Relaxed structures: R-3m Sb2Te3(0001) on F-43m InP(111)B

4 cells of Sb2Te3(0001) on 4 of InP(111)B, with [2-1-10] along [10-1]; the film is strained by −2.8% and −2.8% in the plane and +2.9% along its normal. The learned potential PET-MAD placed the film on the substrate, for up to three pairs of terminations. DFT then relaxed up to 6 Å on each side of the interface, with the rest of the substrate held and the rest of the film rigid, and the same atoms of each slab alone.

The strained slab of R-3m Sb2Te3(0001) alone (24 Sb and 36 Te atoms), relaxed in r2SCAN+rVV10:
60
Lattice="8.3241 0 0 -4.162 7.2089 0 0 0 43.2" pbc="T T F"
Te 0 2.352 7.153
Te 4.162 2.352 7.153
Te -2.081 5.956 7.153
Te 2.081 5.956 7.153
Sb 2.082 3.556 8.898
Sb 6.244 3.556 8.898
Sb 0.001 7.16 8.898
Sb 4.163 7.16 8.898
Te 2.079 1.153 10.924
Te 6.241 1.153 10.924
Te -0.002 4.757 10.924
Te 4.16 4.757 10.924
Sb -0.002 2.352 12.947
Sb 4.16 2.352 12.947
Sb -2.083 5.957 12.947
Sb 2.079 5.957 12.947
Te 2.078 3.553 14.698
Te 6.24 3.553 14.698
Te -0.003 7.157 14.698
Te 4.159 7.157 14.698
Te 2.078 1.15 17.813
Te 6.24 1.15 17.813
Te -0.003 4.755 17.813
Te 4.159 4.755 17.813
Sb -0.002 2.353 19.563
Sb 4.16 2.353 19.563
Sb -2.083 5.957 19.563
Sb 2.079 5.957 19.563
Te 2.078 3.553 21.598
Te 6.24 3.553 21.598
Te -0.003 7.157 21.598
Te 4.159 7.157 21.598
Sb 2.079 1.151 23.632
Sb 6.241 1.151 23.632
Sb -0.002 4.755 23.632
Sb 4.16 4.755 23.632
Te -0.003 2.351 25.383
Te 4.159 2.351 25.383
Te -2.084 5.956 25.383
Te 2.078 5.956 25.383
Te 2.078 3.553 28.498
Te 6.24 3.553 28.498
Te -0.003 7.157 28.498
Te 4.159 7.157 28.498
Sb 2.079 1.151 30.248
Sb 6.241 1.151 30.248
Sb -0.002 4.755 30.248
Sb 4.16 4.755 30.248
Te -0.004 2.354 32.276
Te 4.158 2.354 32.276
Te -2.085 5.958 32.276
Te 2.077 5.958 32.276
Sb 2.078 3.559 34.304
Sb 6.241 3.559 34.304
Sb -0.003 7.163 34.304
Sb 4.159 7.163 34.304
Te 2.08 1.155 36.047
Te 6.242 1.155 36.047
Te -0.001 4.759 36.047
Te 4.161 4.759 36.047

The interface (28 In, 28 P, 24 Sb and 36 Te atoms), relaxed in r2SCAN+rVV10:
116
Lattice="8.3241 0 0 -4.162 7.2089 0 0 0 69.12" pbc="T T F"
P -2.079 6.01 7.177
In -2.077 3.839 8.745
In -3.952 7.098 8.751
In -0.203 7.091 8.752
P 6.247 1.202 9.334
In 2.088 3.614 9.636
P 2.087 1.191 9.926
P -0.014 4.817 9.925
P 4.189 4.822 9.926
In 6.242 1.203 12.114
In 2.081 1.203 12.451
In 0.002 4.806 12.45
In 4.161 4.806 12.452
P 0 2.403 13.211
P 4.162 2.403 13.211
P -2.081 6.007 13.211
P 2.081 6.007 13.211
In 0 2.403 15.76
In 4.162 2.403 15.76
In -2.081 6.007 15.76
In 2.081 6.007 15.76
P 0 0 16.609
P 4.162 0 16.609
P -2.081 3.604 16.609
P 2.081 3.604 16.609
In 0 0 19.158
In 4.162 0 19.158
In -2.081 3.604 19.158
In 2.081 3.604 19.158
P 2.081 1.202 20.008
P 6.243 1.202 20.008
P 0 4.806 20.008
P 4.162 4.806 20.008
In 2.081 1.202 22.556
In 6.243 1.202 22.556
In 0 4.806 22.556
In 4.162 4.806 22.556
P 0 2.403 23.406
P 4.162 2.403 23.406
P -2.081 6.007 23.406
P 2.081 6.007 23.406
In -0.006 2.383 25.957
In 4.155 2.404 25.961
In -2.098 6.014 25.957
In 2.092 6.016 25.957
P -2.065 3.613 26.813
P 2.054 3.616 26.815
P -0.002 7.186 26.813
P 4.161 7.205 26.791
In 4.158 0.38 29.336
In 2.418 3.402 29.338
In 5.907 3.409 29.336
In 4.165 7.2 29.343
P 2.024 1.163 30.418
P 6.301 1.162 30.405
P 4.161 4.863 30.416
Te 0.011 2.422 33.028
Te -2.048 5.981 33.016
Te 2.064 5.978 33.028
Te 4.168 2.392 33.053
Sb -2.079 3.602 34.767
Sb 2.078 3.599 34.783
Sb -0.003 7.197 34.767
Sb 4.157 7.205 34.778
Te 2.07 1.187 36.842
Te 6.251 1.189 36.836
Te 4.162 4.811 36.842
Te -0.005 4.801 36.871
Sb -0.003 2.397 38.855
Sb 4.16 2.397 38.855
Sb -2.084 6.001 38.855
Sb 2.078 6.001 38.855
Te 2.078 3.598 40.607
Te 6.24 3.598 40.607
Te -0.003 7.202 40.607
Te 4.159 7.202 40.607
Te 2.078 1.195 43.721
Te 6.24 1.195 43.721
Te -0.003 4.799 43.721
Te 4.159 4.799 43.721
Sb -0.002 2.397 45.471
Sb 4.16 2.397 45.471
Sb -2.083 6.002 45.471
Sb 2.079 6.002 45.471
Te 2.078 3.597 47.506
Te 6.24 3.597 47.506
Te -0.003 7.202 47.506
Te 4.159 7.202 47.506
Sb 2.079 1.195 49.541
Sb 6.24 1.195 49.541
Sb -0.003 4.8 49.541
Sb 4.159 4.8 49.541
Te -0.003 2.396 51.292
Te 4.159 2.396 51.292
Te -2.084 6 51.292
Te 2.078 6 51.292
Te 2.078 3.598 54.407
Te 6.24 3.598 54.407
Te -0.003 7.202 54.407
Te 4.159 7.202 54.407
Sb 2.079 1.196 56.156
Sb 6.241 1.196 56.156
Sb -0.002 4.8 56.156
Sb 4.16 4.8 56.156
Te -0.004 2.399 58.184
Te 4.158 2.399 58.184
Te -2.085 6.003 58.184
Te 2.077 6.003 58.184
Sb 2.078 3.603 60.212
Sb 6.24 3.603 60.212
Sb -0.003 7.208 60.212
Sb 4.159 7.208 60.212
Te 2.079 1.2 61.956
Te 6.242 1.2 61.956
Te -0.002 4.804 61.956
Te 4.16 4.804 61.956
